Relaxed surfaces of Ni3InAs (P-6m2)

Miller indices refer to the conventional cell with roughly a = 4.0 Å, c = 5.2 Å. A slab's termination, or an adsorbate's site, needn't be the most stable one. Unless it was free, the lattice is the bulk crystal's, which may come from another functional.

A (10-12) slab (8 As, 8 In and 24 Ni atoms), relaxed in RPBE with the first 12 atoms held:
40
Lattice="7.9994 0 0 0 8.786 0 0 0 22.8534" pbc="T T F"
As 2 2.564 10.009
As 6 2.564 10.009
Ni 2 0.739 11.427
Ni 6 0.739 11.427
In 0 5.133 11.426
In 4 5.133 11.426
Ni 0 2.435 11.722
Ni 4 2.435 11.722
Ni 2 6.919 11.839
Ni 6 6.919 11.839
As 0 8.61 12.138
As 4 8.61 12.138
As 3.887 4.431 7.004
In 7.82 1.593 7.238
As 7.987 4.834 7.297
Ni 2.041 5.868 7.341
Ni 5.988 3.762 7.706
Ni 1.913 3.395 7.758
Ni 4.047 6.029 8.761
Ni 0.059 6.46 9.027
In 2.234 7.922 9.024
In 5.847 7.876 9.13
Ni 4.018 3.508 9.251
Ni 7.964 3.489 9.316
Ni 1.99 5.058 9.739
Ni 6.047 5.172 9.739
Ni 0.021 0.554 9.761
Ni 4.012 0.936 9.793
Ni 5.986 5.045 13.445
Ni 7.911 6.774 13.618
In 1.916 2.254 13.675
In 6.06 2.496 13.712
Ni 4.123 6.77 13.654
Ni 6.041 8.561 13.73
Ni 3.628 4.22 13.819
Ni 0.339 4.251 13.818
Ni 2.039 8.378 13.77
As 2.003 5.902 14.175
As 6.069 6.638 15.106
In 4.017 0.551 15.258

A (10-12) slab (8 As, 8 In and 24 Ni atoms), relaxed in RPBE with the first 22 atoms held:
40
Lattice="7.9994 0 0 0 8.786 0 0 0 22.8534" pbc="T T F"
In 4.017 0.551 6.345
As 6.069 6.638 6.497
As 2.003 5.902 7.428
Ni 3.628 4.22 7.785
Ni 0.339 4.251 7.786
Ni 2.039 8.378 7.833
In 1.916 2.254 7.928
In 6.06 2.496 7.891
Ni 4.123 6.77 7.949
Ni 6.041 8.561 7.873
Ni 7.911 6.774 7.985
Ni 5.986 5.045 8.158
As 0 8.61 9.466
As 4 8.61 9.466
Ni 2 6.919 9.765
Ni 6 6.919 9.765
Ni 0 2.435 9.882
Ni 4 2.435 9.882
Ni 2 0.739 10.176
Ni 6 0.739 10.176
In 0 5.133 10.177
In 4 5.133 10.177
As 1.988 2.532 11.637
As 5.865 2.609 11.558
Ni 0.039 0.501 11.839
Ni 3.998 0.967 11.823
Ni 1.948 5.065 11.872
Ni 6.048 5.198 11.883
Ni 7.896 3.406 12.253
Ni 3.94 3.547 12.391
Ni 0.053 6.586 12.483
In 5.795 7.9 12.473
In 2.274 7.94 12.6
Ni 4.032 6.017 12.879
Ni 1.822 3.423 13.856
Ni 5.917 3.787 13.895
As 7.913 4.908 14.158
In 7.691 1.592 14.33
Ni 1.989 5.891 14.256
As 3.81 4.437 14.649

A (10-12) slab with H added as an adsorbate (8 As, 1 H, 8 In and 24 Ni atoms), relaxed in RPBE with the first 22 atoms held:
41
Lattice="7.9994 0 0 0 8.786 0 0 0 22.8534" pbc="T T F"
In 4.017 0.551 6.345
As 6.069 6.638 6.497
As 2.003 5.902 7.428
Ni 3.628 4.22 7.785
Ni 0.339 4.251 7.786
Ni 2.039 8.378 7.833
In 1.916 2.254 7.928
In 6.06 2.496 7.891
Ni 4.123 6.77 7.949
Ni 6.041 8.561 7.873
Ni 7.911 6.774 7.985
Ni 5.986 5.045 8.158
As 0 8.61 9.466
As 4 8.61 9.466
Ni 2 6.919 9.765
Ni 6 6.919 9.765
Ni 0 2.435 9.882
Ni 4 2.435 9.882
Ni 2 0.739 10.176
Ni 6 0.739 10.176
In 0 5.133 10.177
In 4 5.133 10.177
As 2.033 2.77 11.318
As 5.947 2.609 11.543
Ni 0.234 7.502 11.521
Ni 6.018 5.111 11.762
Ni 3.968 0.946 11.872
Ni 1.95 5.119 11.924
Ni 7.961 3.376 12.366
Ni 4.01 3.514 12.375
In 5.752 7.813 12.397
In 2.589 7.563 12.721
In 0.341 0.807 13.177
Ni 7.835 5.809 13.255
Ni 4.327 5.78 13.381
H 6.043 5.581 13.585
Ni 2.019 2.803 13.723
Ni 6.033 3.918 13.928
Ni 2.073 5.28 14.35
As 3.874 3.87 14.771
As 0.193 3.954 14.75

A (10-12) slab with H added as an adsorbate (8 As, 1 H, 8 In and 24 Ni atoms), relaxed in RPBE with the first 22 atoms held:
41
Lattice="7.9994 0 0 0 8.786 0 0 0 22.8534" pbc="T T F"
In 4.017 0.551 6.345
As 6.069 6.638 6.497
As 2.003 5.902 7.428
Ni 3.628 4.22 7.785
Ni 0.339 4.251 7.786
Ni 2.039 8.378 7.833
In 1.916 2.254 7.928
In 6.06 2.496 7.891
Ni 4.123 6.77 7.949
Ni 6.041 8.561 7.873
Ni 7.911 6.774 7.985
Ni 5.986 5.045 8.158
As 0 8.61 9.466
As 4 8.61 9.466
Ni 2 6.919 9.765
Ni 6 6.919 9.765
Ni 0 2.435 9.882
Ni 4 2.435 9.882
Ni 2 0.739 10.176
Ni 6 0.739 10.176
In 0 5.133 10.177
In 4 5.133 10.177
As 2.023 2.815 11.239
As 6.01 2.686 11.41
Ni 0.127 7.536 11.505
Ni 6.033 5.114 11.76
Ni 3.894 0.945 11.942
Ni 1.989 5.074 11.903
Ni 7.971 3.422 12.404
Ni 4.113 3.392 12.487
In 5.696 7.761 12.471
In 2.473 7.58 12.68
In 0.262 0.873 13.119
Ni 4.19 5.75 13.158
Ni 7.906 5.841 13.207
H 3.562 1.872 13.306
Ni 2.088 2.798 13.687
Ni 6.076 4.16 13.959
Ni 2.058 5.311 14.335
As 0.22 3.996 14.774
As 3.952 4.116 14.841

A (10-12) slab with H added as an adsorbate (8 As, 1 H, 8 In and 24 Ni atoms), relaxed in RPBE with the first 22 atoms held:
41
Lattice="7.9994 0 0 0 8.786 0 0 0 22.8534" pbc="T T F"
In 4.017 0.551 6.345
As 6.069 6.638 6.497
As 2.003 5.902 7.428
Ni 3.628 4.22 7.785
Ni 0.339 4.251 7.786
Ni 2.039 8.378 7.833
In 1.916 2.254 7.928
In 6.06 2.496 7.891
Ni 4.123 6.77 7.949
Ni 6.041 8.561 7.873
Ni 7.911 6.774 7.985
Ni 5.986 5.045 8.158
As 0 8.61 9.466
As 4 8.61 9.466
Ni 2 6.919 9.765
Ni 6 6.919 9.765
Ni 0 2.435 9.882
Ni 4 2.435 9.882
Ni 2 0.739 10.176
Ni 6 0.739 10.176
In 0 5.133 10.177
In 4 5.133 10.177
As 2.024 2.748 11.344
As 5.984 2.701 11.386
Ni 0.132 7.569 11.512
Ni 6.017 5.116 11.75
Ni 3.958 0.874 11.917
Ni 1.957 5.072 11.921
Ni 4.046 3.393 12.387
Ni 7.922 3.439 12.387
In 5.71 7.715 12.498
In 2.456 7.564 12.711
Ni 4.151 5.708 13.148
In 0.279 0.884 13.171
Ni 7.857 5.865 13.198
H 4.576 0.705 13.287
Ni 1.965 2.92 13.745
Ni 6.001 4.09 13.926
Ni 2.032 5.378 14.395
As 3.863 3.979 14.753
As 0.135 4.091 14.766

A (10-12) slab (8 As, 8 In and 24 Ni atoms), relaxed in RPBE with the first 22 atoms held:
40
Lattice="7.9994 0 0 0 8.786 0 0 0 22.8534" pbc="T T F"
In 4.017 0.551 6.345
As 6.069 6.638 6.497
As 2.003 5.902 7.428
Ni 3.628 4.22 7.785
Ni 0.339 4.251 7.786
Ni 2.039 8.378 7.833
In 1.916 2.254 7.928
In 6.06 2.496 7.891
Ni 4.123 6.77 7.949
Ni 6.041 8.561 7.873
Ni 7.911 6.774 7.985
Ni 5.986 5.045 8.158
As 0 8.61 9.466
As 4 8.61 9.466
Ni 2 6.919 9.765
Ni 6 6.919 9.765
Ni 0 2.435 9.882
Ni 4 2.435 9.882
Ni 2 0.739 10.176
Ni 6 0.739 10.176
In 0 5.133 10.177
In 4 5.133 10.177
As 2.012 2.754 11.348
Ni 0.229 7.553 11.514
As 5.943 2.565 11.587
Ni 6.003 5.048 11.733
Ni 4.01 0.899 11.832
Ni 1.957 5.115 11.923
Ni 3.993 3.45 12.382
Ni 7.931 3.41 12.374
In 5.765 7.713 12.461
In 2.561 7.606 12.701
In 0.326 0.846 13.219
Ni 4.213 5.733 13.212
Ni 7.821 5.839 13.162
Ni 1.955 2.915 13.763
Ni 5.988 3.974 13.902
Ni 2.029 5.384 14.373
As 3.849 3.968 14.761
As 0.12 4.102 14.75

A (10-12) slab with O added as an adsorbate (8 As, 8 In, 24 Ni and 1 O atoms), relaxed in RPBE with the first 22 atoms held:
41
Lattice="7.9994 0 0 0 8.786 0 0 0 22.8534" pbc="T T F"
In 4.017 0.551 6.345
As 6.069 6.638 6.497
As 2.003 5.902 7.428
Ni 3.628 4.22 7.785
Ni 0.339 4.251 7.786
Ni 2.039 8.378 7.833
In 1.916 2.254 7.928
In 6.06 2.496 7.891
Ni 4.123 6.77 7.949
Ni 6.041 8.561 7.873
Ni 7.911 6.774 7.985
Ni 5.986 5.045 8.158
As 0 8.61 9.466
As 4 8.61 9.466
Ni 2 6.919 9.765
Ni 6 6.919 9.765
Ni 0 2.435 9.882
Ni 4 2.435 9.882
Ni 2 0.739 10.176
Ni 6 0.739 10.176
In 0 5.133 10.177
In 4 5.133 10.177
As 2.023 2.996 11.08
Ni 0.06 7.224 11.603
As 5.948 2.581 11.726
Ni 4.063 1.004 11.857
Ni 6.058 5.266 11.865
Ni 1.923 5.358 11.922
Ni 7.734 0.909 12.078
Ni 0.016 3.502 12.333
Ni 3.908 3.431 12.531
In 5.649 7.822 12.47
In 2.421 7.888 12.597
Ni 1.968 1.797 13.012
Ni 4.02 5.803 13.195
As 7.964 5.573 13.518
O 0.64 0.653 13.773
Ni 6.033 4.021 13.912
Ni 1.882 4.124 13.992
As 3.968 4.182 14.872
In 7.875 2.358 15

A (10-12) slab with O added as an adsorbate (8 As, 8 In, 24 Ni and 1 O atoms), relaxed in RPBE with the first 22 atoms held:
41
Lattice="7.9994 0 0 0 8.786 0 0 0 22.8534" pbc="T T F"
As 3.887 4.431 5.754
In 7.82 1.593 5.988
As 7.987 4.834 6.047
Ni 2.041 5.868 6.091
Ni 1.913 3.395 6.508
Ni 5.988 3.762 6.456
Ni 4.047 6.029 7.511
Ni 0.059 6.46 7.777
In 2.234 7.922 7.774
In 5.847 7.876 7.88
Ni 4.018 3.508 8.001
Ni 7.964 3.489 8.066
Ni 0.021 0.554 8.511
Ni 4.012 0.936 8.543
Ni 1.99 5.058 8.489
Ni 6.047 5.172 8.489
As 2 2.564 8.759
As 6 2.564 8.759
Ni 2 0.739 10.177
Ni 6 0.739 10.177
In 0 5.133 10.176
In 4 5.133 10.176
Ni 0.004 2.365 10.446
Ni 6.003 6.978 10.449
Ni 4.037 2.445 10.575
Ni 1.988 6.884 10.556
As 4.005 8.533 10.876
As 0 8.658 11.075
Ni 5.979 5.037 12.085
In 1.971 2.297 12.405
In 6.077 2.497 12.403
Ni 4.128 6.744 12.424
Ni 7.868 6.711 12.364
Ni 5.997 8.498 12.488
Ni 0.295 4.221 12.56
Ni 3.677 4.227 12.562
Ni 1.961 8.235 12.564
As 1.995 5.845 12.906
As 6.046 6.494 13.844
O 2.239 0.759 13.923
In 4.317 0.535 14.319

A (10-12) slab with O added as an adsorbate (8 As, 8 In, 24 Ni and 1 O atoms), relaxed in RPBE with the first 22 atoms held:
41
Lattice="7.9994 0 0 0 8.786 0 0 0 22.8534" pbc="T T F"
In 4.017 0.551 6.345
As 6.069 6.638 6.497
As 2.003 5.902 7.428
Ni 3.628 4.22 7.785
Ni 0.339 4.251 7.786
Ni 2.039 8.378 7.833
In 1.916 2.254 7.928
In 6.06 2.496 7.891
Ni 4.123 6.77 7.949
Ni 6.041 8.561 7.873
Ni 7.911 6.774 7.985
Ni 5.986 5.045 8.158
As 0 8.61 9.466
As 4 8.61 9.466
Ni 2 6.919 9.765
Ni 6 6.919 9.765
Ni 0 2.435 9.882
Ni 4 2.435 9.882
Ni 2 0.739 10.176
Ni 6 0.739 10.176
In 0 5.133 10.177
In 4 5.133 10.177
Ni 0.102 7.414 11.432
Ni 3.941 1.046 11.839
As 1.842 2.389 11.838
As 5.811 2.492 11.833
Ni 7.854 0.996 11.914
Ni 1.742 5.351 12.133
Ni 6.547 5.719 12.228
Ni 7.835 3.482 12.272
Ni 3.744 3.556 12.347
In 2.407 7.887 12.577
In 5.744 8.1 12.587
Ni 4.186 5.925 12.866
Ni 5.804 4.025 13.737
Ni 1.773 3.526 13.986
As 7.946 5.056 14.037
Ni 2.029 6.043 14.599
As 3.764 4.48 14.704
O 1.993 7.923 14.775
In 1.553 1.173 15.177

A (10-12) slab (8 As, 8 In and 24 Ni atoms), relaxed in RPBE with the first 22 atoms held:
40
Lattice="7.9994 0 0 0 8.786 0 0 0 22.8534" pbc="T T F"
In 4.017 0.551 6.345
As 6.069 6.638 6.497
As 2.003 5.902 7.428
Ni 3.628 4.22 7.785
Ni 0.339 4.251 7.786
Ni 2.039 8.378 7.833
In 1.916 2.254 7.928
In 6.06 2.496 7.891
Ni 4.123 6.77 7.949
Ni 6.041 8.561 7.873
Ni 7.911 6.774 7.985
Ni 5.986 5.045 8.158
As 0 8.61 9.466
As 4 8.61 9.466
Ni 2 6.919 9.765
Ni 6 6.919 9.765
Ni 0 2.435 9.882
Ni 4 2.435 9.882
Ni 2 0.739 10.176
Ni 6 0.739 10.176
In 0 5.133 10.177
In 4 5.133 10.177
As 2.019 2.993 11.061
As 5.95 2.581 11.682
Ni 0.045 7.189 11.699
Ni 4.081 0.98 11.853
Ni 1.931 5.334 11.925
Ni 6.068 5.265 11.885
Ni 7.797 0.885 11.994
Ni 0.028 3.471 12.296
Ni 3.916 3.408 12.511
In 5.667 7.831 12.538
In 2.387 7.897 12.61
Ni 1.963 1.715 12.953
Ni 4.006 5.797 13.175
As 7.972 5.512 13.548
Ni 6.062 3.932 13.889
Ni 1.895 4.023 13.97
In 7.878 2.042 14.589
As 3.996 4.146 14.837

A (10-12) slab (8 As, 8 In and 24 Ni atoms), relaxed in RPBE with the first 22 atoms held:
40
Lattice="7.9994 0 0 0 8.786 0 0 0 22.8534" pbc="T T F"
As 3.887 4.431 5.754
In 7.82 1.593 5.988
As 7.987 4.834 6.047
Ni 2.041 5.868 6.091
Ni 1.913 3.395 6.508
Ni 5.988 3.762 6.456
Ni 4.047 6.029 7.511
Ni 0.059 6.46 7.777
In 2.234 7.922 7.774
In 5.847 7.876 7.88
Ni 4.018 3.508 8.001
Ni 7.964 3.489 8.066
Ni 0.021 0.554 8.511
Ni 4.012 0.936 8.543
Ni 1.99 5.058 8.489
Ni 6.047 5.172 8.489
As 2 2.564 8.759
As 6 2.564 8.759
Ni 2 0.739 10.177
Ni 6 0.739 10.177
In 0 5.133 10.176
In 4 5.133 10.176
Ni 7.978 2.378 10.43
Ni 1.972 6.88 10.489
Ni 6.028 6.973 10.465
Ni 4.049 2.453 10.583
As 4.007 8.492 10.796
As 0.003 8.672 11.092
Ni 5.97 5.042 12.132
In 1.903 2.238 12.42
Ni 4.113 6.748 12.392
Ni 7.878 6.725 12.383
In 6.086 2.484 12.482
Ni 2.022 8.32 12.476
Ni 6.015 8.512 12.483
Ni 0.316 4.223 12.56
Ni 3.612 4.206 12.565
As 1.988 5.881 12.902
As 6.023 6.575 13.849
In 3.988 0.561 13.946
